Relaxed structures: R3m InSe(0001) on P63/mmc MoSe2(0001)

3 cells of InSe(0001) on 4 of MoSe2(0001), with [1-100] along [11-20]; the film is strained by −5.0% and −5.0% in the plane and +3.1% along its normal. The learned potential PET-MAD placed the film on the substrate, for up to three pairs of terminations. DFT then relaxed up to 6 Å on each side of the interface, with the rest of the substrate held and the rest of the film rigid, and the same atoms of each slab alone.

The interface (18 In, 16 Mo and 50 Se atoms), relaxed in r2SCAN+rVV10:
84
Lattice="6.6199 0 0 -3.31 5.733 0 0 0 64" pbc="T T F"
Se 1.66 0.955 7.324
Se 4.97 0.955 7.324
Se 0.005 3.822 7.324
Se 3.315 3.822 7.324
Mo 0.003 1.91 8.979
Mo 3.313 1.91 8.979
Mo -1.652 4.777 8.979
Mo 1.658 4.777 8.979
Se 1.657 0.954 10.628
Se 4.967 0.954 10.628
Se 0.002 3.821 10.628
Se 3.312 3.821 10.628
Se 0 1.911 13.913
Se 3.31 1.911 13.913
Se -1.655 4.777 13.913
Se 1.655 4.777 13.913
Mo 1.655 0.956 15.572
Mo 4.965 0.956 15.572
Mo 0 3.822 15.572
Mo 3.31 3.822 15.572
Se 0 1.911 17.231
Se 3.31 1.911 17.231
Se -1.655 4.777 17.231
Se 1.655 4.777 17.231
Se 1.655 0.956 20.476
Se 4.965 0.956 20.476
Se 0 3.822 20.476
Se 3.31 3.822 20.476
Mo 0 1.911 22.135
Mo 3.31 1.911 22.135
Mo -1.655 4.777 22.135
Mo 1.655 4.777 22.135
Se 1.655 0.956 23.794
Se 4.965 0.956 23.794
Se 0 3.822 23.794
Se 3.31 3.822 23.794
Se 0.019 1.925 27.035
Se 3.328 1.932 27.033
Se -1.628 4.793 27.032
Se 1.677 4.797 27.035
Mo 1.676 0.971 28.689
Mo 4.981 0.974 28.692
Mo 0.027 3.836 28.691
Mo 3.334 3.845 28.69
Se 0.017 1.921 30.349
Se 3.323 1.937 30.342
Se -1.622 4.792 30.341
Se 1.679 4.799 30.352
Se 4.134 1.265 33.784
Se 0.813 3.179 33.769
Se -2.504 5.097 33.789
In -0.286 1.276 35.167
In 3.016 3.177 35.154
In -0.287 5.087 35.154
In -0.288 1.273 37.936
In 3.021 3.182 37.931
In -0.288 5.093 37.931
Se 4.125 1.272 39.31
Se 0.815 3.183 39.31
Se -2.495 5.094 39.31
Se 1.919 1.277 42.483
Se -1.391 3.188 42.483
Se 1.919 5.099 42.483
In 4.125 1.276 43.858
In 0.815 3.187 43.858
In -2.495 5.098 43.858
In 4.125 1.272 46.63
In 0.815 3.183 46.63
In -2.495 5.094 46.63
Se 1.918 1.272 48.008
Se -1.392 3.183 48.008
Se 1.918 5.094 48.008
Se -0.288 1.277 51.181
Se 3.022 3.188 51.181
Se -0.288 5.099 51.181
In 1.919 1.276 52.556
In -1.391 3.187 52.556
In 1.919 5.098 52.556
In 1.927 1.272 55.327
In -1.383 3.183 55.327
In 1.927 5.094 55.327
Se -0.278 1.272 56.705
Se 3.032 3.183 56.705
Se -0.278 5.094 56.705

The strained slab of R3m InSe(0001) alone (18 In and 18 Se atoms), relaxed in r2SCAN+rVV10:
36
Lattice="6.6199 0 0 -3.31 5.733 0 0 0 36" pbc="T T F"
Se 4.135 1.273 6.543
Se 0.825 3.184 6.543
Se -2.485 5.095 6.543
In -0.279 1.272 7.921
In 3.031 3.183 7.921
In -0.279 5.095 7.921
In -0.288 1.276 10.689
In 3.023 3.187 10.69
In -0.287 5.098 10.69
Se 4.125 1.277 12.062
Se 0.815 3.188 12.062
Se -2.495 5.099 12.062
Se 1.919 1.282 15.235
Se -1.391 3.193 15.235
Se 1.919 5.104 15.235
In 4.126 1.281 16.61
In 0.816 3.192 16.61
In -2.494 5.103 16.61
In 4.125 1.276 19.383
In 0.815 3.188 19.383
In -2.495 5.098 19.383
Se 1.919 1.277 20.76
Se -1.391 3.188 20.76
Se 1.919 5.099 20.76
Se -0.288 1.282 23.933
Se 3.022 3.193 23.933
Se -0.288 5.104 23.933
In 1.919 1.281 25.309
In -1.391 3.192 25.309
In 1.919 5.103 25.309
In 1.928 1.277 28.079
In -1.382 3.188 28.079
In 1.928 5.099 28.079
Se -0.278 1.276 29.457
Se 3.032 3.188 29.457
Se -0.278 5.098 29.457
